Relaxed surfaces of KC8 (Fddd)

Miller indices refer to the conventional cell with roughly a = 5.0 Å, b = 8.6 Å, c = 21.4 Å. A slab's termination, or an adsorbate's site, needn't be the most stable one. Unless it was free, the lattice is the bulk crystal's, which may come from another functional.

A (001) slab with O added as an adsorbate (32 C, 4 K and 1 O atoms), relaxed in r2SCAN with the first 19 atoms held:
37
Lattice="4.9522 0 0 0 8.5777 0 0 0 26.1747" pbc="T T F"
K 3.714 6.433 6.484
C 1.237 0.717 9.144
C 3.714 0.717 9.139
C 2.476 1.432 9.14
C 0 2.856 9.14
C 1.239 3.572 9.144
C 3.714 3.571 9.139
C 1.238 5 9.145
C 1.238 7.867 9.145
C 0 1.432 9.158
C 2.476 2.857 9.158
C 3.714 4.999 9.163
C 0.001 5.717 9.16
C 2.475 5.717 9.188
C 0.001 7.15 9.188
C 2.475 7.149 9.16
C 3.715 7.867 9.163
K 2.472 0 11.837
K 0.004 4.289 11.837
C 3.81 0.653 14.425
C 0.093 1.376 14.45
C 0.095 7.091 14.44
C 2.569 7.09 14.449
C 3.809 7.803 14.431
C 1.331 0.653 14.484
C 2.572 1.377 14.465
C 0.085 2.789 14.498
C 2.578 2.79 14.493
C 3.807 3.504 14.46
C 3.808 4.946 14.507
C 1.332 4.962 14.54
C 0.101 5.659 14.495
C 2.562 5.658 14.481
C 1.331 7.81 14.467
C 1.333 3.509 14.977
O 1.337 3.477 16.383
K 3.812 3.382 17.24

A (001) slab (32 C and 4 K atoms), relaxed in r2SCAN with the first 19 atoms held:
36
Lattice="4.9522 0 0 0 8.5777 0 0 0 26.1747" pbc="T T F"
K 3.714 6.433 6.484
C 1.237 0.717 9.144
C 3.714 0.717 9.139
C 2.476 1.432 9.14
C 0 2.856 9.14
C 1.239 3.572 9.144
C 3.714 3.571 9.139
C 1.238 5 9.145
C 1.238 7.867 9.145
C 0 1.432 9.158
C 2.476 2.857 9.158
C 3.714 4.999 9.163
C 0.001 5.717 9.16
C 2.475 5.717 9.188
C 0.001 7.15 9.188
C 2.475 7.149 9.16
C 3.715 7.867 9.163
K 2.472 0 11.837
K 0.004 4.289 11.837
C 1.249 0.726 14.51
C 3.726 0.725 14.489
C 0.012 1.441 14.465
C 2.485 1.441 14.493
C 0.013 2.875 14.493
C 2.487 2.876 14.465
C 1.25 3.591 14.51
C 3.725 3.591 14.49
C 1.25 5.021 14.51
C 3.725 5.022 14.512
C 0.012 5.734 14.511
C 2.487 5.734 14.495
C 0.012 7.161 14.495
C 2.487 7.16 14.512
C 1.248 7.873 14.511
C 3.725 7.873 14.512
K 3.729 2.16 17.145
